Relaxed point defects in ErNbN2 (Pnma)

Each is one defect in a periodic cell, named by the atoms that it adds and removes. Nearby atoms may have rearranged, and its site needn't be the most stable one. Unless it was free, the lattice is the bulk crystal's, which may come from another functional.

One N vacancy (Er24N47Nb24), relaxed in r2SCAN:
95
Lattice="-5.6221 -9.6134 0 0 -19.2269 0 11.2441 9.6134 10.9325" pbc="T T T"
N -1.397 -21.63 0.028
N -1.394 -18.426 0.027
N -1.397 -15.221 0.028
N -1.4 -12.015 0.023
N -1.396 -8.812 0.025
N -1.4 -5.61 0.023
Nb -2.339 -23.234 1.21
Nb -2.341 -20.025 1.217
Nb -2.341 -16.827 1.217
Nb -2.339 -13.617 1.21
Nb -2.344 -10.41 1.205
Nb -2.344 -7.215 1.205
Er 0.504 -18.426 1.527
Er 0.49 -15.221 1.502
Er 0.492 -12.013 1.49
Er 0.494 -8.812 1.492
Er 0.492 -5.612 1.49
Er 0.49 -2.403 1.502
N -0.906 -20.029 2.672
N -0.906 -16.822 2.672
N -0.909 -13.614 2.653
N -0.904 -10.415 2.652
N -0.904 -7.209 2.652
N -0.909 -4.01 2.653
N 1.914 -16.832 2.839
N 1.905 -13.613 2.802
N 1.904 -10.412 2.812
N 1.904 -7.213 2.812
N 1.905 -4.012 2.802
N 1.914 -0.793 2.839
Er 3.385 0.801 3.93
Er 3.31 -15.225 3.965
Er 3.305 -12.019 3.97
Er 3.317 -8.812 3.974
Er 3.305 -5.605 3.97
Er 3.31 -2.4 3.965
Nb 0.471 -13.606 4.234
Nb 0.476 -10.423 4.248
Nb 0.476 -7.202 4.248
Nb 0.471 -4.019 4.234
Nb 0.465 -20.117 4.259
Nb 0.465 -16.735 4.259
N 1.407 -15.2 5.422
N 1.41 -12.014 5.438
N 1.414 -8.812 5.438
N 1.41 -5.611 5.438
N 1.407 -2.425 5.422
N 4.188 -16.835 5.494
N 4.213 -13.624 5.499
N 4.187 -10.427 5.494
N 4.187 -7.197 5.494
N 4.213 -4 5.499
N 4.188 -0.789 5.494
Nb 5.172 -8.812 6.633
Nb 5.151 -15.226 6.678
Nb 5.155 -12.012 6.679
Nb 5.155 -5.613 6.679
Nb 5.151 -2.399 6.678
Nb 5.137 0.801 6.682
Er 2.313 -13.604 6.964
Er 2.321 -10.409 6.96
Er 2.321 -7.216 6.96
Er 2.313 -4.02 6.964
Er 2.353 -20.068 7.05
Er 2.353 -16.783 7.05
N 3.723 -18.426 8.127
N 3.711 -15.215 8.124
N 3.717 -12.014 8.12
N 3.731 -8.812 8.105
N 3.717 -5.611 8.12
N 3.711 -2.409 8.124
N 6.561 -8.812 8.199
N 6.524 -15.225 8.274
N 6.528 -12.025 8.273
N 6.528 -5.6 8.273
N 6.524 -2.399 8.274
N 6.524 0.801 8.272
Er 5.132 -16.825 9.439
Er 5.127 -13.615 9.427
Er 5.132 -10.407 9.419
Er 5.132 -7.218 9.419
Er 5.127 -4.009 9.427
Er 5.132 -0.8 9.439
Nb 7.965 -12.024 9.733
Nb 7.971 -8.812 9.738
Nb 7.965 -5.601 9.733
Nb 7.961 -2.396 9.715
Nb 7.965 0.801 9.703
Nb 7.961 3.998 9.715
N 7.014 -13.625 10.904
N 7.013 -10.417 10.9
N 7.013 -7.208 10.9
N 7.014 -4 10.904
N 7.02 -0.794 10.915
N 7.02 2.396 10.915
